Relaxed structures from a DFT study of the reaction O-H* + O-Hf(C5H5)(NMe2)2* → (O)2Hf(C5H5)(NMe2)* + HNMe2 (later ligand exchange; following O-H* + HfCp(NMe2)3 → O-Hf(C5H5)(NMe2)2* + HNMe2; the grafted Hf is bonded to one O of the surface) on amorphous SiO2 with 4.1 OH per nm²

They can include metastable forms and reference structures, such as a clean host or a free molecule. Learned potentials proposed many of the starting structures, and made any amorphous part.

A slab (C7H21HfNO60Si29), relaxed in r2SCAN+rVV10 with the first 34 atoms held:
119
Lattice="12.0481 0 0 -0.1842 12.0409 0 0 0 27.5" pbc="T T F"
H 6.495 8.504 6
H 1.397 2.37 6.221
H 5.891 4.253 6.189
H 11.44 11.547 6.236
O 0.269 11.59 6.618
O 0.771 2.226 6.933
O 8.161 3.645 7.092
H 10.634 4.226 7.212
Si 6.606 3.958 7.436
Si 6.571 8.685 7.449
Si 0.771 0.764 7.654
O 7.192 10.182 7.744
H 2.94 4.14 7.884
Si 9.444 3.98 8.027
O 5.941 2.668 8.148
O 7.549 7.546 8.092
O 5.076 8.57 8.086
O 2.237 0.405 8.21
O 6.488 5.182 8.481
O 9.145 0.083 8.704
O 11.695 0.874 8.784
O 9.067 5.368 8.81
O 3.884 10.753 8.875
O 9.703 2.679 8.951
Si 7.654 6.183 8.968
Si 7.948 10.878 9
Si 3.326 0.06 9.346
Si 10.2 1.178 9.301
Si 4.285 9.267 9.312
O 8.806 9.659 9.647
O 2.968 8.441 9.835
O 6.863 11.426 10.101
O 5.329 9.28 10.562
O 2.308 11.819 10.685
Si 3.029 4.295 9.317
O 3.065 5.893 9.407
O 4.467 1.163 9.655
Si 5.36 2.511 9.663
O 4.386 3.745 9.99
O 1.817 3.594 10.135
O 7.33 6.414 10.54
Si 2.866 7.003 10.53
O 6.509 2.609 10.806
O 10.331 1.103 10.9
O 1.399 6.733 11.165
Si 9.169 9.49 11.239
O 11.715 3.295 11.475
Si 1.282 3.303 11.636
O 4.131 7.012 11.557
O 10.615 10.056 11.632
O 8.996 3.213 11.704
O 8.989 7.97 11.724
Si 7.076 11.501 11.708
Si 10.414 2.417 11.852
Si 4.954 8.386 11.902
Si 7.588 2.445 12.002
Si 7.656 7.074 11.975
Si 1.99 0.264 12.141
O 7.937 0.869 12.061
O 8.124 10.357 12.114
O 1.913 1.904 12.21
O 0.321 11.767 12.396
O 6.393 7.972 12.495
O 1.676 4.562 12.616
Si 1.146 6.116 12.642
O 5.814 11.327 12.707
O 3.954 9.235 12.838
Si 11.371 10.635 12.942
O 7.954 6.047 13.183
O 11.672 6.149 13.193
O 2.731 11.591 13.277
O 10.647 1.947 13.358
O 7.113 2.803 13.507
O 0.089 9.342 13.548
O 1.921 7.197 13.586
Si 3.336 10.23 13.953
O 10.42 11.4 14.045
Si 1.114 8.389 14.38
Si 5.904 11.289 14.359
Si 10.289 0.906 14.539
H 8.007 10.572 14.64
Si 8.265 6.423 14.749
Si 11.25 6.368 14.771
O 9.776 7.012 14.822
O 6.169 0.751 14.899
O 8.708 1.041 14.859
Si 7.307 1.895 14.869
O 2.258 9.425 14.873
O 7.106 10.312 14.865
O 4.539 10.657 14.928
H 7.105 8.358 15.093
H 2.439 4.361 15.303
O 7.197 7.437 15.379
O 0.206 7.515 15.415
H 2.323 1.692 15.53
O 11.304 4.941 15.509
O 8.239 5.072 15.663
O 11.161 1.444 15.775
H 9.093 4.788 16.023
H 7.353 3.727 16.08
O 7.11 2.785 16.179
C 2.124 3.812 16.179
C 2.066 2.407 16.298
Hf 11.716 3.232 16.473
C 1.678 4.377 17.399
C 1.575 2.097 17.589
H 1.591 5.433 17.61
N 10.244 3.488 17.83
H 9.642 1.474 17.909
H 1.396 1.104 17.975
H 10.616 5.55 18.08
C 1.341 3.316 18.275
C 9.533 2.395 18.481
H 8.464 2.623 18.548
C 10.078 4.732 18.566
H 9.018 5.011 18.623
H 0.973 3.417 19.285
H 9.913 2.223 19.498
H 10.453 4.645 19.595

A slab (C7H21HfNO60Si29), relaxed in r2SCAN+rVV10 with the first 34 atoms held:
119
Lattice="12.0481 0 0 -0.1842 12.0409 0 0 0 27.5" pbc="T T F"
H 6.495 8.504 6
H 1.397 2.37 6.221
H 5.891 4.253 6.189
H 11.44 11.547 6.236
O 0.269 11.59 6.618
O 0.771 2.226 6.933
O 8.161 3.645 7.092
H 10.634 4.226 7.212
Si 6.606 3.958 7.436
Si 6.571 8.685 7.449
Si 0.771 0.764 7.654
O 7.192 10.182 7.744
H 2.94 4.14 7.884
Si 9.444 3.98 8.027
O 5.941 2.668 8.148
O 7.549 7.546 8.092
O 5.076 8.57 8.086
O 2.237 0.405 8.21
O 6.488 5.182 8.481
O 9.145 0.083 8.704
O 11.695 0.874 8.784
O 9.067 5.368 8.81
O 3.884 10.753 8.875
O 9.703 2.679 8.951
Si 7.654 6.183 8.968
Si 7.948 10.878 9
Si 3.326 0.06 9.346
Si 10.2 1.178 9.301
Si 4.285 9.267 9.312
O 8.806 9.659 9.647
O 2.968 8.441 9.835
O 6.863 11.426 10.101
O 5.329 9.28 10.562
O 2.308 11.819 10.685
Si 3.006 4.298 9.331
O 2.995 5.894 9.47
O 4.47 1.166 9.66
Si 5.359 2.519 9.666
O 4.378 3.751 9.985
O 1.8 3.593 10.156
O 7.322 6.42 10.536
Si 2.845 7.024 10.583
O 6.526 2.633 10.8
O 10.352 1.099 10.9
Si 9.199 9.475 11.216
O 1.41 6.794 11.309
O 10.683 10.003 11.497
O 11.734 3.279 11.565
O 4.135 7.031 11.58
Si 1.303 3.316 11.676
O 9.001 7.962 11.717
Si 7.111 11.495 11.703
O 9.042 3.19 11.763
Si 10.451 2.367 11.913
Si 4.965 8.401 11.912
O 7.966 0.87 12.023
Si 7.612 2.443 11.99
Si 7.661 7.078 11.966
Si 2.016 0.29 12.14
O 8.182 10.366 12.105
O 1.962 1.922 12.218
O 0.336 11.801 12.364
O 6.411 7.99 12.496
O 1.71 4.573 12.65
O 5.874 11.336 12.735
Si 1.192 6.119 12.777
Si 11.444 10.579 12.801
O 3.98 9.263 12.853
O 7.948 6.03 13.158
O 0.274 9.324 13.318
O 2.774 11.631 13.264
O 10.694 1.822 13.4
O 11.737 6.123 13.399
O 7.123 2.762 13.504
O 1.976 7.177 13.746
O 10.396 11.213 13.888
Si 3.377 10.287 13.955
Si 1.183 8.476 14.363
Si 5.957 11.284 14.385
Si 10.308 0.681 14.479
H 8.021 10.424 14.518
Si 8.273 6.414 14.716
O 9.719 7.182 14.732
O 8.735 0.926 14.794
Si 7.39 1.844 14.84
Si 11.228 6.618 14.883
O 2.293 9.517 14.887
O 7.137 10.271 14.873
O 4.578 10.685 14.943
O 6.221 0.74 14.964
H 7.055 8.29 15.119
O 7.152 7.362 15.383
O 0.139 7.833 15.423
O 8.423 5.079 15.619
O 11.183 0.853 15.812
H 7.452 3.755 15.873
O 11.265 5.413 15.954
O 7.353 2.813 16.128
H 10.914 1.655 16.329
Hf 9.795 4.763 17.067
N 10.42 2.856 17.585
H 0.325 3.686 17.583
H 9.92 7.849 17.645
H 7.472 6.784 17.799
H 0.273 1.95 17.869
H 8.604 1.87 17.976
C 11.804 2.894 18.078
H 10.046 0.873 18.217
C 9.645 6.97 18.211
C 9.632 1.882 18.336
C 8.35 6.415 18.306
C 10.527 6.157 18.972
C 8.429 5.255 19.114
H 11.59 6.315 19.085
H 11.845 3.061 19.163
H 9.629 2.112 19.411
H 7.611 4.59 19.351
C 9.771 5.106 19.54
H 10.152 4.317 20.17
